Relaxed surfaces of Ba2Ru7O18 (P-1)

Miller indices refer to the conventional cell with roughly a = 6.8 Å, b = 7.2 Å, c = 7.5 Å, alpha = 93.3°, beta = 93.8°, gamma = 115.9°. A slab's termination, or an adsorbate's site, needn't be the most stable one. Unless it was free, the lattice is the bulk crystal's, which may come from another functional.

A (010) slab (8 Ba, 72 O and 28 Ru atoms, net moment 2 μB), relaxed in r2SCAN with the first 31 atoms held:
108
Lattice="9.7194 0 0 -1.0739 10.4345 0 0 0 28.7534" pbc="T T F"
O 2.272 4.035 5.513
O 1.181 1.465 6.725
Ru 1.992 3.147 6.887
O 0.341 9.141 7.315
O 3.474 2.119 7.498
O 5.865 4.055 7.5
Ru 2.43 0.226 7.631
O 7.847 7.223 7.591
Ru 6.983 5.51 7.811
O 8.52 4.535 7.94
O 6.078 1.272 7.961
O 0.785 6.469 8.027
O 2.901 9.778 8.106
O 1.265 3.649 8.488
Ru -0.405 7.918 8.512
O 5.462 8.929 8.534
Ru 5.023 2.751 8.559
Ba 8.69 1.701 8.843
Ba 3.323 7.058 8.966
Ru 0.202 5.055 9.239
Ru 4.45 10.25 9.167
O 1.751 0.803 9.306
O 6.015 6.088 9.281
O 8.433 9.345 9.515
O 4.088 4.173 9.565
O 6.436 3.192 9.927
O 1.02 8.423 9.939
O 4.562 1.475 10.048
O 8.942 6.567 10.049
O 6.931 0.483 10.409
O 1.604 5.682 10.468
O 9.302 3.847 10.58
O 3.879 9.083 10.622
Ru 5.493 4.827 10.747
Ru 0.105 10.022 10.722
Ba 6.525 8.235 11.179
Ba 2.27 2.934 11.254
O 0.115 0.982 11.414
Ru 6.02 1.858 11.414
O 4.475 6.322 11.425
Ru 0.651 7.059 11.438
O 7.047 5.136 11.677
O 1.64 10.377 11.721
O 4.966 3.396 12.099
O -0.441 8.587 12.06
O 7.624 2.406 12.364
Ru 8.542 4.266 12.36
O 2.232 7.639 12.384
Ru 3.151 9.513 12.382
O 5.306 0.632 12.631
O -0.082 5.82 12.623
O 0.176 3.155 13.148
Ru 9.09 1.361 13.2
O 2.923 4.792 13.223
Ru 3.728 6.588 13.175
O 4.505 8.41 13.165
O 7.246 9.97 13.225
O 3.179 2.133 13.75
O 7.525 7.313 13.742
O 0.871 0.312 13.989
Ru 4.276 3.684 14.014
O 5.199 5.543 14.006
Ru 8.601 8.866 13.997
O 7.857 4.549 14.269
O 2.468 9.807 14.308
O 0.404 8.012 14.633
O 5.768 2.809 14.689
Ru 2.441 0.906 14.945
O 8.344 1.619 14.946
Ru 6.805 6.091 14.952
O 2.989 6.94 14.967
Ba 0.846 4.982 15.127
Ba 5.215 10.158 15.204
Ru 7.318 3.118 15.619
Ru 1.94 8.375 15.625
O 3.531 4.121 15.814
O 7.903 9.279 15.77
O 1.49 2.271 15.903
O 5.898 7.478 15.95
O 3.877 1.359 16.309
O 8.26 6.472 16.323
O 6.374 4.758 16.438
O 1.014 9.969 16.432
O 8.71 3.77 16.811
O 3.315 9.032 16.846
O 1.305 7.175 17.035
O 6.8 1.857 17.085
Ru 2.922 2.905 17.15
Ru 7.298 8.119 17.21
Ba 9.494 0.917 17.418
Ba 4.16 6.236 17.468
O 1.772 4.367 17.832
Ru 7.785 5.188 17.807
O 6.308 9.453 17.847
Ru 3.499 0.039 17.852
O 2.31 1.479 18.34
O 6.723 6.668 18.404
O -0.881 8.594 18.369
O 4.289 3.421 18.451
Ru 5.833 2.457 18.555
O 4.995 0.704 18.701
Ru 0.66 7.692 18.685
O 6.953 3.904 18.898
O -0.4 5.805 18.857
O 1.663 9.238 18.993
Ru 1.11 4.808 19.482
O 1.722 6.569 19.817
O 0.917 3.754 20.751
